Relaxed structures: Al0.25Ga0.75As/Al0.0625Ga0.9375As0.5625Sb0.4375 on GaAs(001)

Each layer is strained to the substrate's lattice, and an alloy is one quasirandom cell.

A superlattice of the two layers (Al9As39Ga39Sb9), relaxed in r2SCAN:
96
Lattice="7.9917 0 0 0 7.9917 0 0 0 35.0691" pbc="T T T"
Ga 4.025 0.006 0.644
Ga 4.001 3.993 0.63
Al 7.972 0.085 0.72
Ga 0 3.926 0.682
As 2.019 0.012 2.079
As 5.981 0.014 2.123
As 2.014 3.981 2.082
As 5.983 3.982 2.089
Al 2.019 1.996 3.518
Ga 5.975 2.005 3.543
Al 2.002 5.994 3.492
Ga 5.993 5.987 3.516
As 0.008 2 4.93
As 0.007 5.992 4.926
As 3.991 5.991 4.931
As 3.99 2.001 4.964
Ga 0 3.998 6.359
Ga 3.997 4.004 6.37
Ga 3.998 7.984 6.367
Ga 7.99 7.989 6.357
As 1.996 -0.001 7.784
As 1.997 3.997 7.783
As 5.996 3.998 7.785
As 5.996 7.989 7.786
Al 1.996 2.001 9.201
Ga 5.994 1.999 9.21
Ga 1.997 5.991 9.203
Ga 5.995 5.992 9.21
As 0.005 1.998 10.627
As 3.991 2 10.626
As 0.003 5.993 10.625
As 3.993 5.992 10.628
Ga 3.99 0 12.049
Ga 0 3.999 12.049
Al 0.009 7.989 12.041
Ga 3.997 3.995 12.055
As 6 7.983 13.441
As 1.996 3.999 13.48
As 5.997 3.999 13.475
As 1.991 7.986 13.485
Al 1.982 2.001 14.894
Ga 6.009 1.977 14.866
Al 1.997 5.987 14.914
Ga 5.989 6.009 14.889
As 4.012 1.981 16.273
As 7.975 1.982 16.325
As 4.009 5.999 16.325
As 7.974 6.01 16.325
Ga 4.003 0.021 17.742
Ga 4.074 3.962 17.69
Ga 7.893 3.998 17.722
Al 7.983 7.99 17.776
As 2.011 0.023 19.179
As 5.979 0.011 19.183
Sb 2.004 3.984 19.233
As 5.969 3.975 19.226
Ga 5.922 6.014 20.605
Ga 5.986 1.963 20.674
Ga 2.087 6.115 20.684
Ga 1.998 1.889 20.754
As 4.01 1.945 22.141
As 7.973 1.915 22.146
As 4.022 6.057 22.14
Sb 7.982 6.036 22.19
Ga 3.998 4 23.462
Ga 0.002 3.86 23.578
Ga 4.009 0.01 23.668
Ga 7.979 0.098 23.786
Sb 2.038 3.966 25.144
Sb 5.958 3.962 25.148
As 2.033 0.05 25.163
As 5.958 0.051 25.156
Ga 1.994 6.092 26.625
Ga 5.995 6.108 26.6
Ga 2.107 1.922 26.744
Ga 5.891 1.897 26.729
Sb 4.009 6.03 28.244
As 4.013 1.922 28.26
Sb 7.982 1.941 28.262
Sb 7.974 6.066 28.255
Ga 4.07 3.876 29.698
Ga 7.881 4.003 29.808
Ga 3.995 0.08 29.86
Al 0.005 0.008 30.002
As 5.951 0.033 31.341
Sb 2.022 3.967 31.278
As 5.936 3.955 31.277
As 2.044 0.048 31.358
Ga 5.877 5.977 32.684
Ga 5.983 2.007 32.808
Ga 2.126 6.072 32.774
Ga 2 1.943 32.9
Sb 7.973 6.004 34.213
As 4.015 1.995 34.282
As 7.965 1.986 34.279
As 4.026 6.001 34.274
